Relaxed point defects in SnHgF6 (R-3)

Each is one defect in a periodic cell, named by the atoms that it adds and removes. Nearby atoms may have rearranged, and its site needn't be the most stable one. Unless it was free, the lattice is the bulk crystal's, which may come from another functional.

Y in place of one Hg atom (F48Hg7Sn8Y, charge -1), loosely relaxed in r2SCAN+rVV10:
64
Lattice="-5.1396 -8.902 0 -10.2791 0 0 -5.1396 -2.9673 -10.1473" pbc="T T T"
Sn -15.185 -11.717 -10.032
F -6.972 -6.089 -9.159
F -12.087 -5.976 -9.168
F -12.311 -8.555 -9.14
F -14.674 -4.447 -9.123
F -11.787 -2.952 -9.113
F -14.6 -7.231 -8.985
F -9.481 -4.387 -8.966
F -9.444 -10.587 -8.924
F -17.387 -8.858 -8.907
F -9.433 -7.338 -8.932
F -6.664 -2.93 -8.82
F -14.469 -10.475 -8.692
Hg -10.551 -8.944 -7.741
Hg -12.849 -4.49 -7.701
Hg -15.468 -8.721 -7.611
Hg -7.662 -4.562 -7.543
F -16.448 -10.383 -6.334
F -11.433 -10.402 -6.253
F -11.218 -7.3 -6.26
F -8.725 -6.111 -6.255
F -11.037 -4.548 -6.269
F -5.766 -4.489 -6.261
F -8.697 -9.232 -6.215
F -16.355 -7.18 -6.167
F -13.796 -6.018 -6.166
F -8.653 -2.9 -6.247
F -13.742 -8.917 -6.071
F -13.625 -3.064 -6.138
Sn -10.334 -5.972 -5.084
Sn -12.828 -1.589 -5.06
Sn -5.103 -5.89 -5.015
Sn -7.874 -1.536 -5.05
F -6.856 -3.003 -4.143
F -6.972 -8.933 -4.049
F -11.989 -5.947 -3.977
F -9.658 -7.436 -3.925
F -6.76 -5.761 -3.946
F -9.439 -4.669 -3.946
F -11.926 -2.824 -3.853
F -12.076 -9.207 -3.795
F -14.684 -7.279 -3.804
F -4.398 -4.491 -3.778
F -4.153 -1.669 -3.85
F -9.394 -1.599 -3.832
Hg -7.709 -7.4 -2.596
Y -5.402 -2.927 -2.478
Hg -12.728 -7.409 -2.429
Hg -9.823 -3.155 -1.934
F -7.272 -2.447 -1.542
F -5.311 -1 -1.443
F -11.625 -4.775 -1.335
F -6.193 -4.646 -1.301
F -8.624 -5.972 -1.182
F -3.636 -3.212 -1.186
F -11.21 -1.267 -1.233
F -13.83 -8.927 -1.149
F -5.906 -7.412 -1.099
F -10.895 -7.358 -1.005
F -13.946 -6.004 -1.02
F -8.296 -8.719 -0.784
Sn -7.975 -4.228 -0.297
Sn -5.198 -8.893 -0.024
Sn -2.754 -4.569 -0.008

Y in place of one Hg atom (F114Hg18Sn19Y, charge +1), relaxed in r2SCAN+rVV10:
152
Lattice="7.7093 10.3857 5.0736 12.8489 -1.4837 -5.0736 -5.1396 11.8693 -5.0736" pbc="T T T"
F 8.433 8.956 -8.982
F 6.107 10.476 -8.982
F 8.585 11.728 -8.984
Hg 5.132 8.896 -7.629
Hg 10.286 8.904 -7.63
Hg 7.703 13.359 -7.628
F 9.533 4.409 -6.23
F 6.803 6.058 -6.239
F 11.952 6.085 -6.222
F 4.185 7.344 -6.223
F 9.296 7.372 -6.198
F 1.858 8.859 -6.224
F 6.954 8.861 -6.194
F 12.102 8.857 -6.225
F 4.3 10.516 -6.193
F 9.401 10.5 -6.194
F 1.617 11.791 -6.232
F 6.759 11.792 -6.198
F 11.905 11.77 -6.244
F 4.409 13.333 -6.247
F 9.518 13.271 -6.191
F 6.835 14.957 -6.221
F 11.97 14.956 -6.227
F 9.31 16.211 -6.223
Sn 10.272 2.972 -5.082
Sn 2.582 7.431 -5.061
Sn 7.675 7.396 -5.085
Sn 12.831 7.427 -5.063
Sn 0.005 11.874 -5.082
Sn 5.133 11.913 -5.087
Sn 10.313 11.853 -5.084
Sn 7.711 16.303 -5.061
Sn 12.847 16.314 -5.082
F 8.576 -0.141 -3.906
F 11.002 1.54 -3.923
F 8.672 3.064 -3.919
F 13.812 3.065 -3.908
F 6.008 4.306 -3.937
F 11.159 4.312 -3.927
F 3.308 5.995 -3.91
F 8.433 6.024 -3.897
F 13.561 5.999 -3.903
F 0.981 7.517 -3.901
F 6.11 7.529 -3.879
F 11.223 7.517 -3.907
F -1.687 8.763 -3.915
F 3.464 8.782 -3.909
F 8.462 8.812 -3.865
F 13.714 8.774 -3.915
F 0.723 10.438 -3.924
F 10.994 10.43 -3.889
F 5.964 10.53 -3.857
F 8.699 11.825 -3.855
F 3.567 11.95 -3.895
F -1.599 11.962 -3.921
F 13.825 11.959 -3.934
F 0.883 13.217 -3.923
F 6.03 13.214 -3.897
F 11.125 13.195 -3.896
F -1.844 14.901 -3.901
F 3.294 14.901 -3.935
F 8.44 14.866 -3.906
F 13.573 14.884 -3.92
F 6.106 16.396 -3.908
F 11.246 16.413 -3.921
F 16.393 16.403 -3.902
F 8.585 17.65 -3.904
F 13.724 17.662 -3.924
F 10.998 19.335 -3.912
Hg 7.686 1.497 -2.555
Hg 0.018 14.85 -2.554
Hg 15.417 14.815 -2.553
Hg 5.131 5.9 -2.537
Hg 10.307 5.914 -2.537
Hg 15.397 5.925 -2.521
Hg -0.001 5.957 -2.522
Hg 2.536 10.376 -2.538
Y 7.706 10.383 -2.537
Hg 12.883 10.4 -2.539
Hg 5.111 14.86 -2.538
Hg 10.281 14.871 -2.535
Hg 7.725 19.278 -2.522
F 4.416 1.438 -1.163
F 6.831 3.125 -1.171
F -0.978 4.369 -1.174
F 4.168 4.359 -1.151
F 9.311 4.38 -1.167
F 1.842 5.889 -1.154
F 6.975 5.909 -1.168
F 17.257 5.872 -1.172
F 4.287 7.578 -1.176
F 9.384 7.573 -1.194
F 14.532 7.557 -1.153
F 11.848 8.83 -1.181
F 17.015 8.81 -1.154
F 6.717 8.942 -1.217
F 4.427 10.343 -1.19
F 9.448 10.253 -1.216
F 14.694 10.336 -1.152
F 1.703 12.001 -1.163
F 6.956 11.96 -1.214
F 11.951 11.992 -1.167
F 17.102 12.011 -1.16
F 9.31 13.245 -1.186
F 4.194 13.257 -1.17
F 14.433 13.257 -1.174
F 6.985 14.746 -1.179
F 1.856 14.776 -1.174
F 12.105 14.779 -1.165
F 1.602 17.709 -1.164
F 6.743 17.71 -1.157
F 4.414 19.232 -1.153
F 6.84 20.914 -1.17
F 1.69 3.111 -1.148
F 12.124 5.874 -1.14
F 1.592 8.817 -1.144
F 4.257 16.461 -1.149
F 9.407 16.466 -1.137
Sn -0.002 0 0
Sn 2.567 4.459 0.009
Sn 7.706 4.471 -0.014
Sn 5.101 8.92 0.01
Sn 10.28 8.866 0.007
Sn 15.411 8.899 0.007
Sn 2.586 13.348 -0.014
Sn 12.832 13.342 -0.014
Sn 7.739 13.373 0.011
Sn 5.143 17.801 0.007
F 6.107 4.563 1.149
F 8.582 5.819 1.144
F 5.894 7.503 1.121
F 8.652 8.978 1.117
F 6.013 10.275 1.116
F 11.111 10.26 1.117
F 3.315 11.917 1.147
F 8.453 11.91 1.126
F 13.555 11.913 1.148
F 6.115 13.402 1.12
F 11.23 13.43 1.15
F 3.464 14.689 1.145
F 3.445 5.817 1.153
F 11.005 7.444 1.165
F 3.509 9.007 1.169
F 13.798 8.982 1.156
F 8.61 14.713 1.166
F 5.883 16.364 1.154
Hg 7.712 7.413 2.553
Hg 5.13 11.869 2.555
Hg 10.28 11.878 2.555
F 6.83 9.043 3.91
F 9.307 10.296 3.907
F 6.982 11.816 3.909

Y in place of one Hg atom (F48Hg7Sn8Y, charge +1), loosely relaxed in HSE06:
64
Lattice="-5.1396 -8.902 0 -10.2791 0 0 -5.1396 -2.9673 -10.1473" pbc="T T T"
Sn -15.393 -11.856 -10.144
Sn -12.879 -7.398 -10.142
F -14.543 -10.509 -8.994
F -9.438 -10.511 -8.997
F -17.259 -8.854 -8.993
F -12.086 -8.807 -9.038
F -9.325 -7.357 -9.025
F -14.468 -7.332 -8.988
F -6.892 -6.056 -9.043
F -11.996 -6.049 -9.025
F -14.666 -4.371 -8.99
F -9.534 -4.388 -9.012
F -11.871 -2.928 -9.04
F -6.735 -2.913 -8.992
Hg -15.429 -8.901 -7.618
Hg -10.283 -8.902 -7.614
Hg -12.85 -4.449 -7.61
Hg -7.715 -4.447 -7.613
F -16.383 -10.465 -6.238
F -11.248 -10.448 -6.21
F -8.484 -8.993 -6.185
F -13.594 -8.947 -6.247
F -16.307 -7.295 -6.233
F -11.124 -7.291 -6.231
F -13.84 -5.969 -6.189
F -8.686 -5.988 -6.233
F -11.033 -4.53 -6.234
F -5.905 -4.514 -6.206
F -13.712 -2.846 -6.205
F -8.543 -2.84 -6.182
Sn -12.853 -10.347 -5.087
Sn -10.281 -5.936 -5.074
Sn -5.177 -5.949 -5.083
Sn -12.831 -1.502 -5.08
F -6.88 -9.061 -3.907
F -11.974 -9.036 -3.912
F -14.697 -7.318 -3.904
F -9.529 -7.345 -3.916
F -11.876 -5.876 -3.918
F -6.738 -5.839 -3.891
F -9.431 -4.58 -3.92
F -4.408 -4.536 -3.869
F -12.13 -2.91 -3.9
F -6.88 -2.809 -3.858
F -4.153 -1.545 -3.858
F -9.276 -1.407 -3.905
Hg -12.853 -7.417 -2.54
Hg -7.714 -7.418 -2.534
Hg -10.28 -2.965 -2.543
Y -5.147 -2.971 -2.543
F -13.824 -8.958 -1.16
F -8.684 -9 -1.176
F -11.007 -7.521 -1.181
F -5.893 -7.493 -1.161
F -13.734 -5.782 -1.186
F -8.554 -5.771 -1.169
F -11.291 -4.513 -1.176
F -6.138 -4.395 -1.219
F -3.417 -3.111 -1.221
F -8.431 -3.022 -1.183
F -11.129 -1.355 -1.159
F -5.879 -1.399 -1.216
Sn -12.858 -4.478 0
Sn -0.002 0 -0.003

Y in place of one Hg atom (F48Hg7Sn8Y, charge -1), loosely relaxed in HSE06:
64
Lattice="-5.1396 -8.902 0 -10.2791 0 0 -5.1396 -2.9673 -10.1473" pbc="T T T"
Sn -15.19 -11.72 -10.039
F -12.288 -8.544 -9.151
F -6.995 -6.091 -9.163
F -12.11 -5.977 -9.159
F -14.661 -4.426 -9.127
F -11.778 -2.98 -9.129
F -14.581 -7.254 -8.962
F -9.468 -4.373 -8.977
F -9.471 -10.582 -8.933
F -17.372 -8.838 -8.921
F -9.423 -7.361 -8.936
F -6.657 -2.958 -8.835
F -14.509 -10.484 -8.696
Hg -10.561 -8.94 -7.74
Hg -12.846 -4.492 -7.702
Hg -15.476 -8.727 -7.604
Hg -7.664 -4.563 -7.552
F -16.461 -10.365 -6.312
F -11.447 -10.382 -6.253
F -11.188 -7.303 -6.255
F -8.728 -6.087 -6.259
F -11.048 -4.567 -6.27
F -8.625 -2.898 -6.252
F -8.707 -9.261 -6.21
F -16.326 -7.186 -6.155
F -13.803 -5.99 -6.154
F -5.79 -4.505 -6.249
F -13.753 -8.936 -6.071
F -13.603 -3.066 -6.136
Sn -10.329 -5.969 -5.085
Sn -12.838 -1.592 -5.053
Sn -7.876 -1.535 -5.053
Sn -5.102 -5.886 -5.01
F -6.85 -2.981 -4.134
F -7.009 -8.935 -4.043
F -11.975 -5.968 -3.975
F -9.452 -4.666 -3.962
F -9.643 -7.416 -3.925
F -6.749 -5.79 -3.942
F -11.938 -2.803 -3.853
F -12.094 -9.2 -3.805
F -14.666 -7.261 -3.811
F -4.424 -4.484 -3.774
F -4.156 -1.685 -3.846
F -9.384 -1.619 -3.849
Hg -7.71 -7.401 -2.589
Y -5.411 -2.92 -2.466
Hg -12.729 -7.413 -2.436
Hg -9.812 -3.164 -1.941
F -7.24 -2.419 -1.53
F -5.279 -0.996 -1.453
F -11.641 -4.751 -1.335
F -6.191 -4.627 -1.297
F -13.846 -8.909 -1.162
F -8.597 -5.982 -1.173
F -3.651 -3.223 -1.182
F -11.193 -1.277 -1.221
F -5.911 -7.435 -1.103
F -10.913 -7.377 -1.007
F -13.923 -6.007 -1.022
F -8.31 -8.698 -0.778
Sn -7.974 -4.227 -0.294
Sn -5.196 -8.893 -0.029
Sn -2.756 -4.569 -0.011
